Relaxed surfaces of PbZrSi2O8 (Pmma)

Miller indices refer to the conventional cell with roughly a = 6.7 Å, b = 6.7 Å, c = 6.1 Å. A slab's termination, or an adsorbate's site, needn't be the most stable one. Unless it was free, the lattice is the bulk crystal's, which may come from another functional.

A (100) slab (32 O, 4 Pb, 8 Si and 4 Zr atoms), relaxed in r2SCAN+rVV10:
48
Lattice="6.0706 0 0 0 6.6473 0 0 0 27.4254" pbc="T T F"
O 1.108 0 7.476
O 2.013 3.324 7.582
Si 2.277 0 8.61
O 3.389 1.218 8.58
O 5.686 2.174 8.608
Si 0.81 3.324 8.644
O 5.686 4.474 8.608
O 3.389 5.429 8.58
Pb 5.397 0 8.71
Zr 3.718 3.324 8.794
O 1.296 0 9.94
O 1.794 3.324 9.982
O 4.877 0 10.818
O 4.205 3.324 10.833
Pb 0.776 0 12.043
Si 3.788 0 12.038
O 2.752 1.253 12.056
O 0.345 2.137 12.053
Zr 2.269 3.324 12.063
Si 5.295 3.324 12.052
O 0.345 4.51 12.053
O 2.752 5.394 12.056
O 4.874 0 13.253
O 4.225 3.324 13.271
O 1.197 0 14.173
O 1.846 3.324 14.155
Si 2.283 0 15.387
Pb 5.294 0 15.383
O 3.319 1.253 15.37
O 5.726 2.137 15.372
Si 0.775 3.324 15.374
Zr 3.801 3.324 15.362
O 5.726 4.51 15.372
O 3.319 5.394 15.37
O 1.194 0 16.608
O 1.866 3.324 16.593
O 4.277 3.324 17.444
O 4.775 0 17.486
Zr 2.353 3.324 18.632
Pb 0.673 0 18.716
Si 3.794 0 18.815
O 2.682 1.218 18.846
O 0.385 2.174 18.818
Si 5.26 3.324 18.781
O 0.385 4.474 18.818
O 2.682 5.429 18.846
O 4.057 3.324 19.844
O 4.963 0 19.949

A (010) slab (32 O, 4 Pb, 8 Si and 4 Zr atoms), relaxed in r2SCAN+rVV10 with the first 20 atoms held:
48
Lattice="6.0706 0 0 0 6.6548 0 0 0 27.4033" pbc="T T F"
O 1.208 0.452 12.008
Si 2.297 1.664 12.008
Pb 5.316 1.664 12.008
O 1.208 2.876 12.008
O 4.863 3.779 12.008
Pb 0.755 4.991 12.008
Si 3.774 4.991 12.008
O 4.863 6.203 12.008
O 3.334 1.664 13.256
O 2.736 4.991 13.256
O 5.716 1.664 14.147
O 0.355 4.991 14.147
O 1.848 0.442 15.331
Si 0.774 1.664 15.331
Zr 3.784 1.664 15.331
O 1.848 2.885 15.331
O 4.223 3.77 15.331
Zr 2.287 4.991 15.331
Si 5.296 4.991 15.331
O 4.223 6.213 15.331
O 5.585 1.664 7.529
O 0.486 4.991 7.529
O 1.882 0.469 8.557
Si 0.744 1.664 8.575
O 1.882 2.858 8.557
O 4.188 3.796 8.557
Si 5.327 4.991 8.575
O 4.188 6.186 8.557
Zr 3.868 1.664 8.729
Zr 2.203 4.991 8.729
O 5.762 1.664 9.884
O 0.309 4.991 9.884
O 3.345 1.664 10.752
O 2.726 4.991 10.752
O 5.716 1.664 16.524
O 0.354 4.991 16.524
O 3.246 1.664 17.377
O 2.824 4.991 17.377
Pb 5.249 1.664 18.637
Pb 0.822 4.991 18.637
Si 2.323 1.664 18.733
Si 3.748 4.991 18.733
O 1.161 0.489 18.796
O 1.161 2.838 18.796
O 4.91 3.816 18.796
O 4.91 6.166 18.796
O 3.484 1.664 19.871
O 2.587 4.991 19.871

A (210) slab (64 O, 8 Pb, 16 Si and 8 Zr atoms), relaxed in r2SCAN+rVV10 with the first 40 atoms held:
96
Lattice="6.0706 0 0 0 14.8672 0 0 0 27.5901" pbc="T T F"
Pb 0.755 2.234 11.559
Si 3.774 2.234 11.559
Si 2.297 9.668 11.559
Pb 5.316 9.668 11.559
O 1.848 6.149 11.954
O 4.223 13.582 11.954
O 2.736 1.118 12.118
O 3.334 8.551 12.118
O 0.355 0.321 12.517
O 5.716 7.754 12.517
O 4.863 2.777 12.643
O 1.208 10.21 12.643
Si 0.774 6.696 13.047
Zr 3.784 6.696 13.047
Zr 2.287 14.129 13.047
Si 5.296 14.129 13.047
O 1.208 3.181 13.451
O 4.863 10.615 13.451
O 5.716 5.637 13.577
O 0.355 13.07 13.577
O 3.334 4.84 13.976
O 2.736 12.274 13.976
O 1.848 7.242 14.139
O 4.223 14.676 14.139
Si 2.297 3.724 14.535
Pb 5.316 3.724 14.535
Pb 0.755 11.157 14.535
Si 3.774 11.157 14.535
O 1.848 0.205 14.93
O 4.223 7.638 14.93
O 3.334 2.607 15.093
O 2.736 10.041 15.093
O 5.716 1.81 15.492
O 0.355 9.244 15.492
O 1.208 4.266 15.618
O 4.863 11.7 15.618
Si 0.774 0.751 16.022
Zr 3.784 0.751 16.022
Zr 2.287 8.185 16.022
Si 5.296 8.185 16.022
O 1.042 0.399 7.41
O 5.028 7.833 7.41
O 3.545 1.593 7.784
O 2.526 9.027 7.784
Si 2.284 0.74 8.464
Si 3.787 8.174 8.464
Pb 5.327 0.716 8.574
Pb 0.744 8.149 8.574
O 4.115 4.612 9.082
O 2.862 6.981 9.109
O 1.955 12.045 9.082
O 3.209 14.414 9.109
O 0.408 6.179 9.409
O 5.663 13.613 9.409
O 1.28 1.438 9.594
O 4.79 8.872 9.594
Si 5.301 5.161 10.012
Si 0.769 12.594 10.012
Zr 2.412 5.233 10.142
Zr 3.658 12.667 10.142
O 4.86 1.664 10.473
O 0.415 4.119 10.498
O 1.21 9.098 10.473
O 5.656 11.553 10.498
O 2.746 3.375 11.067
O 3.325 10.808 11.067
O 4.321 5.78 11.2
O 1.75 13.213 11.2
O 4.741 4.641 16.424
O 1.33 12.075 16.424
O 0.342 7.112 16.509
O 5.729 14.546 16.509
O 1.859 1.314 17.103
O 2.653 6.356 17.088
O 4.212 8.748 17.103
O 3.417 13.79 17.088
Pb 0.603 5.213 17.511
Pb 5.468 12.646 17.511
Si 3.754 5.251 17.595
Si 2.317 12.685 17.595
O 4.291 1.627 17.883
O 1.78 9.061 17.883
O 2.659 4.164 18.197
O 3.411 11.598 18.197
O 0.289 3.376 18.609
O 4.885 5.826 18.604
O 5.781 10.809 18.609
O 1.185 13.26 18.604
Zr 2.253 2.267 18.903
Zr 3.818 9.701 18.903
Si 5.265 2.175 19.122
Si 0.806 9.608 19.122
O 0.508 1.336 19.642
O 5.562 8.769 19.642
O 3.962 2.47 20.076
O 2.109 9.904 20.076

A (110) slab (48 O, 6 Pb, 12 Si and 6 Zr atoms), relaxed in r2SCAN+rVV10:
72
Lattice="6.0706 0 0 0 9.406 0 0 0 28.5241" pbc="T T F"
O 2.488 8.758 7.342
O 4.989 7.489 7.375
O 2.072 2.983 7.474
O 5.529 4.221 7.513
Si 0.77 3.584 8.275
Si 3.756 8.175 8.261
Pb 0.697 8.2 8.352
Zr 3.792 3.571 8.508
O 5.769 2.589 9.141
O 4.766 9.232 9.058
O 1.747 4.526 9.247
O 2.863 7.235 9.256
O 1.231 0.275 9.847
O 3.323 2.1 9.859
O 4.226 4.995 9.937
O 0.316 6.785 9.927
Si 2.295 1.163 10.711
Pb 5.328 1.166 10.704
Zr 2.278 5.906 10.752
Si 5.294 5.906 10.771
O 3.35 0.293 11.586
O 1.214 2.009 11.583
O 0.353 5.083 11.604
O 4.218 6.746 11.641
O 4.873 2.69 12.214
O 2.726 4.409 12.201
O 1.844 7.396 12.224
O 5.71 9.074 12.238
Pb 0.757 3.532 13.08
Si 3.78 3.536 13.082
Zr 3.78 8.25 13.089
Si 0.769 8.253 13.089
O 4.859 4.4 13.945
O 5.717 7.421 13.935
O 1.846 9.119 13.945
O 2.744 2.645 13.962
O 4.225 0.319 14.579
O 0.354 2.017 14.589
O 1.211 5.038 14.579
O 3.327 6.792 14.562
Zr 2.291 1.188 15.435
Si 5.301 1.185 15.435
Si 2.291 5.901 15.442
Pb 5.314 5.906 15.445
O 0.36 0.363 16.286
O 4.226 2.042 16.3
O 3.344 5.029 16.323
O 1.198 6.747 16.31
O 1.852 2.691 16.883
O 5.717 4.355 16.92
O 4.857 7.429 16.941
O 2.72 9.145 16.938
Si 0.776 3.532 17.753
Zr 3.793 3.532 17.772
Pb 0.743 8.272 17.82
Si 3.775 8.274 17.813
O 5.754 2.652 18.597
O 1.844 4.443 18.587
O 2.748 7.338 18.665
O 4.84 9.163 18.677
O 3.207 2.203 19.269
O 4.323 4.912 19.277
O 0.301 6.849 19.383
O 1.304 0.206 19.467
Zr 2.278 5.867 20.016
Pb 5.373 1.237 20.172
Si 5.301 5.854 20.249
Si 2.315 1.263 20.263
O 0.542 5.217 21.011
O 1.082 1.949 21.149
O 3.999 6.455 21.05
O 3.583 0.68 21.182

A (100) slab (48 O, 6 Pb, 12 Si and 6 Zr atoms), relaxed in r2SCAN+rVV10 with the first 28 atoms held:
72
Lattice="6.0706 0 0 0 6.6473 0 0 0 34.0802" pbc="T T F"
O 4.863 0 13.261
O 4.223 3.324 13.271
O 1.208 0 14.165
O 1.848 3.324 14.155
Si 2.297 0 15.376
Pb 5.316 0 15.376
O 3.334 1.248 15.376
O 5.716 2.14 15.376
Si 0.774 3.324 15.376
Zr 3.784 3.324 15.376
O 5.716 4.508 15.376
O 3.334 5.399 15.376
O 1.208 0 16.588
O 1.848 3.324 16.598
O 4.863 0 17.492
O 4.223 3.324 17.482
Pb 0.755 0 18.704
Si 3.774 0 18.704
O 2.736 1.248 18.704
O 0.355 2.14 18.704
Zr 2.287 3.324 18.704
Si 5.296 3.324 18.704
O 0.355 4.508 18.704
O 2.736 5.399 18.704
O 4.863 0 19.916
O 4.223 3.324 19.925
O 1.208 0 20.819
O 1.848 3.324 20.81
O 1.108 0 7.472
O 2.014 3.324 7.581
Si 2.278 0 8.606
O 3.39 1.218 8.579
O 5.688 2.174 8.608
Si 0.812 3.324 8.644
O 5.688 4.474 8.608
O 3.39 5.43 8.579
Pb 5.398 0 8.708
Zr 3.719 3.324 8.794
O 1.296 0 9.935
O 1.795 3.324 9.982
O 4.879 0 10.821
O 4.208 3.324 10.832
Pb 0.775 0 12.036
Si 3.787 0 12.04
O 2.751 1.253 12.05
O 0.345 2.137 12.057
Zr 2.272 3.324 12.064
Si 5.295 3.324 12.055
O 0.345 4.511 12.057
O 2.751 5.394 12.05
Si 2.284 0 22.04
Pb 5.296 0 22.044
O 3.32 1.253 22.03
O 5.725 2.137 22.024
Si 0.776 3.324 22.025
Zr 3.799 3.324 22.016
O 5.725 4.511 22.024
O 3.32 5.394 22.03
O 1.862 3.324 23.248
O 1.192 0 23.259
O 4.775 0 24.146
O 4.275 3.324 24.099
Zr 2.351 3.324 25.286
Pb 0.673 0 25.373
Si 5.259 3.324 25.436
Si 3.793 0 25.474
O 2.68 1.218 25.501
O 0.383 2.174 25.473
O 0.383 4.474 25.473
O 2.68 5.43 25.501
O 4.056 3.324 26.499
O 4.962 0 26.608
